Relaxed surfaces of TaNb2B2 (P4/mbm)

Miller indices refer to the conventional cell with roughly a = 6.2 Å, c = 3.3 Å. A slab's termination, or an adsorbate's site, needn't be the most stable one. Unless it was free, the lattice is the bulk crystal's, which may come from another functional.

A (100) slab (12 B, 12 Nb and 6 Ta atoms), relaxed in r2SCAN:
30
Lattice="3.3036 0 0 0 6.1932 0 0 0 32.5827" pbc="T T F"
Nb 1.652 5.24 7.607
B 0 0.534 8.09
Ta 0 3.055 8.432
B 0 5.428 9.291
Nb 1.652 1.131 9.677
Nb 1.652 4.179 10.536
B 0 2.459 10.964
Ta 0 0.01 11.654
B 0 3.771 12.302
Nb 1.652 2.013 12.741
Nb 1.652 5.104 13.646
B 0 0.675 14.083
Ta 0 3.106 14.741
B 0 5.542 15.403
Nb 1.652 1.109 15.839
Nb 1.652 4.205 16.744
B 0 2.446 17.179
Ta 0 0.009 17.842
B 0 3.772 18.5
Nb 1.652 2.007 18.936
Nb 1.652 5.109 19.841
B 0 0.674 20.281
Ta 0 3.107 20.929
B 0 5.556 21.619
Nb 1.652 1.083 22.047
Nb 1.652 4.227 22.906
B 0 2.331 23.292
Ta 0 6.151 24.15
B 0 3.631 24.493
Nb 1.652 2.143 24.976

A (201) slab (20 B, 20 Nb and 10 Ta atoms), relaxed in r2SCAN:
50
Lattice="6.1932 0 0 0 9.056 0 0 0 24.9025" pbc="T T F"
B 3.789 2.866 7.607
B 5.501 7.394 7.607
Nb 4.305 0.438 7.707
Nb 4.985 4.966 7.707
Ta 6.15 2.417 7.897
Ta 3.14 6.945 7.897
B 2.452 1.946 8.313
Nb 2.057 4.344 8.319
B 0.644 6.474 8.313
Nb 1.039 8.872 8.319
B 5.534 0.756 9.715
B 3.756 5.284 9.715
Nb 4.202 2.842 9.932
Nb 5.088 7.37 9.932
Ta 3.102 0.279 10.164
Ta 6.188 4.807 10.164
Nb 1.114 2.25 10.493
Nb 1.983 6.778 10.493
B 2.426 4.365 10.667
B 0.67 8.893 10.667
B 5.54 3.157 11.975
B 3.75 7.685 11.975
Nb 5.109 0.741 12.126
Nb 4.181 5.269 12.126
Ta 3.097 2.703 12.451
Ta 0 7.231 12.451
Nb 2.012 0.137 12.776
Nb 1.085 4.665 12.776
B 0.653 2.249 12.927
B 2.444 6.777 12.927
B 3.767 1.041 14.235
B 5.523 5.569 14.235
Nb 5.08 3.156 14.409
Nb 4.21 7.684 14.409
Ta 0.005 0.599 14.738
Ta 3.091 5.127 14.738
Nb 1.991 2.563 14.97
Nb 1.105 7.092 14.97
B 2.437 0.122 15.187
B 0.659 4.65 15.187
Nb 4.136 1.062 16.584
B 3.741 3.46 16.59
Nb 5.154 5.59 16.584
B 5.549 7.988 16.59
Ta 0.044 2.989 17.005
Ta 3.053 7.517 17.005
Nb 1.209 0.44 17.195
Nb 1.888 4.968 17.195
B 2.404 2.539 17.296
B 0.692 7.067 17.296

A (211) slab (40 B, 40 Nb and 20 Ta atoms), relaxed in r2SCAN:
100
Lattice="9.056 0 0 -4.2354 13.1849 0 0 0 25.5123" pbc="T T F"
Ta 8.989 0.071 7.602
Nb -0.167 5.795 8.238
Nb 2.218 12.294 8.23
B 6.547 6.031 8.26
B -0.157 12.62 8.258
B 5.255 9.539 8.436
B 2.838 2.957 8.454
Ta 6.983 3.711 8.464
Ta 0.318 10.242 8.494
Nb -2.255 11.349 8.549
Nb 4.384 4.781 8.554
Nb 0.457 2.547 8.711
Nb 2.86 9.098 8.673
B 4.358 11.039 8.658
B 1.975 4.408 8.795
B 7.382 1.211 8.873
Nb 4.95 1.723 8.898
Nb -1.702 8.321 8.921
B 0.691 7.854 8.964
Ta 2.407 0.79 9.42
Ta 4.865 7.402 9.492
Nb 2.268 6.457 10.182
Nb 4.667 13.02 10.238
B 6.459 0.314 10.259
B -0.178 6.917 10.272
B 5.291 3.663 10.389
B -1.371 10.26 10.423
Ta 0.285 4.468 10.603
Nb 6.781 5.599 10.596
Ta 2.681 11.04 10.612
Nb 0.129 12.193 10.597
Nb 2.871 3.314 10.784
B 4.379 5.262 10.843
Nb 5.256 9.916 10.77
B -2.278 11.858 10.85
B 0.759 1.989 11.013
Nb 7.39 2.454 10.998
B 3.157 8.601 11.001
Nb 0.723 9.062 11.024
Ta 4.819 1.552 11.677
Ta -1.839 8.145 11.697
B 2.248 7.676 12.342
Nb 2.257 0.64 12.38
B -0.148 1.1 12.364
Nb 4.653 7.221 12.382
B -1.366 4.433 12.517
B 1.04 11.03 12.524
Nb 0.132 6.373 12.685
Nb 2.545 12.959 12.687
Nb 5.273 4.091 12.827
Ta 2.703 5.232 12.756
Nb -1.375 10.69 12.826
Ta 5.113 11.824 12.756
B 6.772 6.031 12.996
B 0.13 12.619 12.988
Nb 0.753 3.243 13.13
B 5.554 9.363 13.149
Nb 3.149 9.824 13.132
B 3.158 2.788 13.171
Ta 7.245 2.319 13.815
Ta 0.587 8.912 13.835
Nb 4.683 1.402 14.489
B 2.249 1.863 14.511
Nb -1.984 8.01 14.514
B 4.647 8.475 14.499
Nb 0.15 0.547 14.743
B 1.027 5.202 14.67
Nb 2.535 7.15 14.728
B 3.448 11.791 14.662
Nb -1.375 4.865 14.916
Ta 5.121 5.996 14.91
Nb 1.041 11.456 14.915
Ta -1.511 12.609 14.901
B 6.776 0.203 15.089
B 0.115 6.801 15.123
B 5.584 3.547 15.24
Nb 3.138 4.007 15.33
B -1.053 10.15 15.253
Nb 5.56 10.629 15.274
Ta 0.541 3.062 16.021
Ta 2.999 9.674 16.093
B 4.715 2.61 16.548
Nb 7.108 2.143 16.591
Nb 0.456 8.741 16.615
B -1.976 9.253 16.639
B 3.431 6.055 16.718
Nb 2.546 1.365 16.839
Nb 4.948 7.916 16.801
B -3.187 12.61 16.855
Ta 5.088 0.222 17.019
Nb 1.022 5.683 16.959
Ta -1.577 6.753 17.048
Nb 3.425 12.3 16.964
B 0.151 0.925 17.077
B 2.568 7.506 17.058
B -1.141 4.433 17.252
Nb 5.573 4.668 17.275
B 1.327 11.028 17.254
Nb -1.048 11.355 17.282
Ta 5.473 10.393 17.91

A (110) slab (12 B, 12 Nb and 6 Ta atoms), relaxed in r2SCAN with the first 10 atoms held:
30
Lattice="3.3036 0 0 0 8.7585 0 0 0 27.418" pbc="T T F"
Nb 1.652 2.19 11.829
Ta 0 0 12.464
Ta 0 4.379 12.464
Nb 1.652 6.569 13.098
B 0 2.19 13.718
Nb 1.652 0.634 14.653
Nb 1.652 3.745 14.653
B 0 5.633 14.653
B 0 7.504 14.653
B 0 2.19 15.589
Nb 1.652 6.569 7.619
Ta 0 4.423 8.038
Ta 0 8.715 8.038
Nb 1.652 2.19 8.799
B 0 6.569 9.346
B 0 1.238 10.248
B 0 3.141 10.248
Nb 1.652 5.014 10.278
Nb 1.652 8.124 10.278
B 0 6.569 11.224
Nb 1.652 6.569 16.208
Ta 0 4.393 16.851
Ta 0 8.745 16.851
Nb 1.652 2.19 17.518
B 0 6.569 17.98
B 0 1.31 18.847
B 0 3.07 18.847
Nb 1.652 5.068 19.054
Nb 1.652 8.07 19.054
B 0 6.569 19.72

A (301) slab (24 B, 24 Nb and 12 Ta atoms), relaxed in r2SCAN:
60
Lattice="6.1932 0 0 0 11.6868 0 0 0 25.6509" pbc="T T F"
B 3.754 8.618 7.724
Ta 6.119 8.524 8.055
Nb 2.267 10.307 8.056
Nb 4.298 6.419 8.185
B 5.507 4.344 8.465
B 2.379 7.998 8.56
Ta 3.141 3.958 8.848
Nb 1.023 5.93 8.898
Nb 4.977 2.003 9.017
B 3.754 11.572 9.324
B 0.638 3.581 9.35
Ta 6.191 11.186 9.623
Nb 2.032 1.492 9.743
Nb 4.216 9.212 9.931
B 5.535 7.119 10.084
B 2.414 10.857 10.335
Ta 3.095 6.737 10.62
Nb 1.098 8.762 10.553
Nb 5.079 4.765 10.764
B 3.745 2.684 10.948
B 0.665 6.415 11.188
Nb 1.978 4.299 11.43
Ta 6.183 2.301 11.472
Nb 4.189 0.331 11.603
B 5.547 9.937 11.842
B 2.427 1.961 12.061
Nb 1.089 11.554 12.324
Ta 3.094 9.567 12.398
Nb 5.105 7.576 12.452
B 3.745 5.467 12.709
B 0.648 9.221 12.942
Nb 2.008 7.112 13.199
Nb 4.186 3.135 13.327
Ta 6.191 5.121 13.253
B 5.524 1.041 13.59
B 2.451 4.751 13.808
Nb 1.093 2.671 14.048
Ta 3.086 0.701 14.179
Nb 5.074 10.389 14.221
B 3.762 8.273 14.463
B 0.649 0.317 14.703
Nb 1.983 9.923 14.887
Ta 6.192 7.952 15.03
Nb 4.195 5.927 15.098
B 5.511 3.831 15.316
B 2.439 7.569 15.567
Nb 1.12 5.476 15.72
Nb 5.129 1.51 15.908
Ta 3.094 3.502 16.028
B 0.657 3.116 16.327
B 3.734 11.107 16.301
Nb 1.881 0.999 16.634
Nb 4.119 8.758 16.752
Ta 0.044 10.731 16.803
B 5.476 6.69 17.091
B 2.411 10.344 17.186
Nb 1.201 8.269 17.466
Nb 5.364 4.381 17.594
Ta 3.022 6.164 17.596
B 0.658 6.07 17.927

A (101) slab (16 B, 16 Nb and 8 Ta atoms), relaxed in r2SCAN with the first 16 atoms held:
40
Lattice="6.1932 0 0 0 7.0193 0 0 0 26.3531" pbc="T T F"
B 2.435 2.526 10.988
Nb 5.093 5.649 11.194
Nb 1.997 4.858 11.616
B 5.532 0.961 11.822
Ta 3.097 0.378 12.134
B 0.662 6.813 12.445
Nb 4.196 2.917 12.651
Nb 1.1 2.125 13.073
B 3.758 5.248 13.28
Ta 0 4.665 13.591
B 2.435 4.081 13.902
Nb 5.093 0.185 14.109
Nb 1.997 6.412 14.531
B 5.532 2.516 14.737
Ta 3.097 1.932 15.048
B 0.662 1.349 15.36
B 3.763 2.15 7.691
Ta 6.087 1.301 7.855
B 2.418 1.145 8.121
Nb 5.018 4.011 8.353
Nb 2.059 3.281 8.768
Ta 3.098 5.931 9.046
B 5.522 6.35 8.973
B 0.644 5.228 9.486
Nb 4.206 1.302 9.814
Nb 1.112 0.559 10.141
B 3.757 3.72 10.35
Ta 6.184 3.101 10.655
Nb 4.197 4.46 15.559
Nb 1.115 3.701 15.913
B 3.742 6.833 16.214
Ta 6.191 6.202 16.515
B 2.439 5.621 16.816
Nb 5.138 1.761 17.018
Nb 1.912 0.974 17.408
B 5.547 4.055 17.705
Ta 3.076 3.507 18.004
B 0.712 2.989 18.109
Nb 4.205 6.006 18.318
Nb 1.166 5.146 18.732

A (111) slab (32 B, 32 Nb and 16 Ta atoms), relaxed in r2SCAN:
80
Lattice="7.0193 0 0 -3.1097 13.6898 0 0 0 25.4494" pbc="T T F"
B 2.087 0.064 7.68
B 3.123 1.386 7.67
Nb 0.968 2.02 7.971
Nb -0.675 8.943 7.967
B 6.074 3.558 8.185
B 4.561 10.365 8.169
Ta 5.357 1.228 8.682
Ta 1.141 4.712 8.73
Ta 3.907 8.082 8.708
Ta -0.359 11.573 8.662
Nb 3.69 3.4 8.787
Nb 5.624 5.819 8.829
Nb 2.228 10.316 8.825
Nb -2.858 12.746 8.77
B 3.319 5.737 9.515
B 1.828 12.562 9.527
Nb 1.379 7.307 9.747
Nb 2.953 0.445 9.813
B 0.217 9.477 10.037
B 0.56 1.136 10.084
B 1.742 2.615 10.099
B -0.986 7.965 10.055
Nb -0.587 3.252 10.514
Nb -2.11 10.114 10.509
B 4.482 4.807 10.659
B 2.966 11.662 10.652
Nb 5.658 0.271 11.393
Ta 3.897 2.486 11.411
Nb 2.16 4.693 11.403
Ta -0.381 5.908 11.385
Nb 4.097 7.113 11.403
Ta 2.359 9.324 11.377
Nb 0.624 11.54 11.388
Ta -1.928 12.758 11.4
B 3.327 0.148 12.188
B 1.77 6.994 12.16
Nb 1.352 1.711 12.345
Nb -0.185 8.562 12.318
B 6.039 2.359 12.731
B 0.203 3.843 12.733
B 4.507 9.208 12.716
B -1.33 10.693 12.718
Nb 4.895 4.489 13.131
Nb 3.358 11.34 13.104
B 2.939 6.058 13.289
B 1.383 12.904 13.261
Ta 6.637 0.294 14.049
Nb 0.612 5.938 14.047
Nb 2.549 8.358 14.047
Ta 0.813 10.565 14.038
Nb 4.085 1.512 14.061
Ta 2.351 3.727 14.073
Ta 5.09 7.143 14.064
Nb -0.948 12.781 14.057
B 1.744 1.389 14.798
B 0.227 8.244 14.79
Nb -0.2 2.938 14.94
Nb -1.723 9.799 14.936
B 4.493 3.575 15.412
B 5.695 5.086 15.394
B 2.967 10.436 15.351
B 4.149 11.915 15.365
Nb 1.756 12.606 15.636
Nb 3.331 5.744 15.702
B 2.881 0.489 15.923
B 1.391 7.314 15.934
Nb 2.482 2.735 16.625
Nb -0.915 7.232 16.621
Nb 0.548 0.305 16.679
Ta 0.803 4.969 16.742
Ta 3.568 8.34 16.719
Nb 1.019 9.651 16.662
Ta 5.068 1.478 16.788
Ta -0.648 11.823 16.767
B 0.148 2.686 17.281
B -1.364 9.494 17.264
Nb 5.384 4.108 17.482
Nb 3.742 11.031 17.478
B 1.587 11.665 17.779
B 2.622 12.988 17.77

A (221) slab (24 B, 24 Nb and 12 Ta atoms), relaxed in r2SCAN with the first 22 atoms held:
60
Lattice="8.7585 0 0 4.3793 7.9268 0 0 0 25.4549" pbc="T T F"
B 2.19 2.395 10.704
Nb 6.569 4.114 11.1
B 5.633 1.878 11.484
B 7.504 1.878 11.484
Ta 4.379 5.842 11.484
Ta 8.759 5.842 11.484
Nb 10.948 7.569 11.868
B 2.19 1.361 12.264
Nb 3.745 3.255 12.397
Nb 9.393 3.255 12.397
B 10.948 5.149 12.529
Nb 6.569 6.868 12.925
Ta 4.379 0.669 13.309
Ta 8.759 0.669 13.309
B 5.633 4.632 13.309
B 7.504 4.632 13.309
Nb 6.569 2.396 13.693
B 10.948 4.115 14.089
Nb 3.745 6.009 14.222
Nb 9.393 6.009 14.222
B 10.948 7.903 14.355
Nb 2.19 1.695 14.751
Nb 10.948 6.455 7.615
Ta 4.385 0.355 7.908
Ta 8.753 0.355 7.908
B 3.044 4.348 7.993
B 10.094 4.348 7.993
Nb 2.19 2.082 8.32
Nb 4.967 5.688 8.742
Nb 8.171 5.688 8.742
B 6.569 3.779 8.777
B 6.569 7.549 8.823
Nb 6.569 1.352 9.332
Ta 4.379 3.091 9.519
Ta 8.758 3.091 9.519
B 9.992 7.054 9.668
B 11.905 7.054 9.668
Nb 10.948 4.822 10.146
B 6.569 6.521 10.404
Nb 0.633 0.487 10.553
Nb 3.746 0.487 10.553
Ta 4.367 3.433 15.14
Ta 8.77 3.433 15.14
B 5.62 7.375 15.162
B 7.518 7.375 15.162
Nb 6.569 5.163 15.48
B 10.948 6.856 15.91
B 6.569 2.811 16.05
Nb 5.008 0.854 16.093
Nb 8.129 0.854 16.093
Nb 10.948 4.439 16.477
B 1.303 2.244 16.898
B 3.076 2.244 16.898
Ta 4.351 6.138 17.021
Ta 8.787 6.138 17.021
Nb 6.569 7.886 17.231
B 6.569 1.857 17.524
Nb 5.124 3.552 17.761
Nb 8.014 3.552 17.761
B 6.569 5.495 17.829

A (210) slab (32 B, 32 Nb and 16 Ta atoms), relaxed in r2SCAN:
80
Lattice="3.3036 0 0 0 27.6969 0 0 0 25.9788" pbc="T T F"
Ta 0 26.255 7.564
B 0 6.49 8.031
B 0 20.353 8.009
B 0 9.909 8.214
B 0 23.838 8.182
Nb 1.652 8.257 8.347
Nb 1.652 22.139 8.328
Ta 0 2.763 8.717
Nb 1.652 0.442 8.794
Ta 0 16.564 8.769
Nb 1.652 5.068 8.907
Nb 1.652 14.344 8.869
Nb 1.652 18.93 8.888
Nb 1.652 11.154 9.298
Nb 1.652 25.037 9.346
B 0 23.204 9.821
B 0 9.365 9.858
B 0 26.811 9.911
B 0 13.002 9.963
Ta 0 6.923 10.27
Ta 0 20.774 10.251
B 0 0.918 10.482
B 0 14.774 10.495
B 0 4.427 10.661
B 0 18.274 10.654
Nb 1.652 2.678 11.054
Nb 1.652 16.527 11.084
Nb 1.652 8.817 11.537
Nb 1.652 22.65 11.541
Ta 0 11.117 11.59
Ta 0 24.945 11.635
Nb 1.652 13.389 11.737
Nb 1.652 27.212 11.698
Nb 1.652 5.591 12.091
Nb 1.652 19.444 12.077
B 0 3.823 12.454
B 0 17.688 12.472
B 0 7.4 12.695
B 0 21.258 12.685
Ta 0 1.376 12.974
Ta 0 15.242 13.005
B 0 9.218 13.284
B 0 23.057 13.294
B 0 12.795 13.525
B 0 26.627 13.507
Nb 1.652 11.027 13.887
Nb 1.652 24.871 13.902
Nb 1.652 3.23 14.241
Nb 1.652 17.103 14.281
Ta 0 19.37 14.344
Ta 0 5.501 14.389
Nb 1.652 7.801 14.442
Nb 1.652 21.665 14.438
Nb 1.652 0.091 14.894
Nb 1.652 13.94 14.925
B 0 12.191 15.318
B 0 26.041 15.324
B 0 1.844 15.484
B 0 15.7 15.497
Ta 0 9.695 15.709
Ta 0 23.541 15.728
B 0 3.616 16.016
B 0 7.253 16.121
B 0 17.504 16.068
B 0 21.112 16.157
Nb 1.652 19.278 16.633
Nb 1.652 5.465 16.681
Nb 1.652 2.274 17.109
Nb 1.652 11.55 17.072
Nb 1.652 25.385 17.091
Ta 0 0.054 17.21
Nb 1.652 16.176 17.185
Ta 0 13.855 17.261
Nb 1.652 8.361 17.632
Nb 1.652 22.176 17.651
B 0 6.71 17.765
B 0 20.477 17.796
B 0 10.128 17.948
B 0 23.962 17.969
Ta 0 18.06 18.415

A (001) slab (16 B, 16 Nb and 8 Ta atoms), relaxed in r2SCAN with the first 20 atoms held:
40
Lattice="6.1932 0 0 0 6.1932 0 0 0 26.4627" pbc="T T F"
Nb 1.997 1.1 10.754
Nb 5.093 1.997 10.754
Nb 1.1 4.196 10.754
Nb 4.196 5.093 10.754
Ta 0 0 12.405
B 3.758 0.662 12.405
B 0.662 2.435 12.405
Ta 3.097 3.097 12.405
B 5.532 3.758 12.405
B 2.435 5.532 12.405
Nb 1.997 1.1 14.057
Nb 5.093 1.997 14.057
Nb 1.1 4.196 14.057
Nb 4.196 5.093 14.057
Ta 0 0 15.709
B 3.758 0.662 15.709
B 0.662 2.435 15.709
Ta 3.097 3.097 15.709
B 5.532 3.758 15.709
B 2.435 5.532 15.709
Nb 2.007 1.09 7.536
Nb 5.103 2.007 7.536
Nb 1.09 4.187 7.536
Nb 4.187 5.103 7.536
Ta 0 0 9.092
B 3.763 0.667 9.075
B 0.667 2.43 9.075
Ta 3.097 3.097 9.092
B 5.526 3.763 9.075
B 2.43 5.526 9.075
Nb 1.963 1.134 17.378
Nb 5.059 1.963 17.378
Nb 1.134 4.231 17.378
Nb 4.231 5.059 17.378
B 3.705 0.609 18.878
B 0.609 2.488 18.878
B 5.584 3.705 18.878
B 2.488 5.584 18.878
Ta 0 0 19.042
Ta 3.097 3.097 19.042

A (310) slab (24 B, 24 Nb and 12 Ta atoms), relaxed in r2SCAN:
60
Lattice="3.3036 0 0 0 19.5847 0 0 0 25.814" pbc="T T F"
Nb 1.652 11.412 7.733
B 0 17.501 7.721
Nb 1.652 8.208 7.809
Ta 0 13.641 7.948
Ta 0 3.887 8.041
B 0 6.579 8.077
Nb 1.652 19.228 8.276
B 0 1.34 8.355
Nb 1.652 15.975 8.398
B 0 9.932 8.639
B 0 11.645 9.401
Nb 1.652 5.593 9.474
Nb 1.652 2.396 9.647
B 0 0.508 9.898
Ta 0 7.894 10
Ta 0 17.617 10.001
B 0 15.09 10.063
Nb 1.652 13.297 10.237
Nb 1.652 10.122 10.439
B 0 4.063 10.461
B 0 5.74 11.332
Nb 1.652 19.3 11.535
Nb 1.652 16.05 11.631
B 0 14.258 11.788
Ta 0 1.973 11.928
Ta 0 11.773 11.948
B 0 9.245 12.096
Nb 1.652 7.419 12.2
Nb 1.652 4.199 12.305
B 0 17.757 12.484
B 0 19.454 13.33
Nb 1.652 13.427 13.509
Nb 1.652 10.208 13.614
B 0 8.381 13.718
Ta 0 5.853 13.866
Ta 0 15.653 13.886
B 0 3.368 14.026
Nb 1.652 1.576 14.183
Nb 1.652 17.911 14.279
B 0 11.886 14.482
Nb 1.652 7.504 15.375
B 0 13.563 15.353
Nb 1.652 4.33 15.577
Ta 0 0.009 15.813
B 0 2.537 15.751
Ta 0 9.733 15.814
B 0 17.118 15.916
Nb 1.652 15.23 16.167
Nb 1.652 12.033 16.34
B 0 5.982 16.413
B 0 7.694 17.175
Nb 1.652 1.651 17.416
B 0 16.286 17.459
Nb 1.652 17.983 17.538
B 0 11.047 17.737
Ta 0 13.739 17.773
Ta 0 3.985 17.866
Nb 1.652 9.419 18.005
B 0 0.125 18.093
Nb 1.652 6.214 18.081
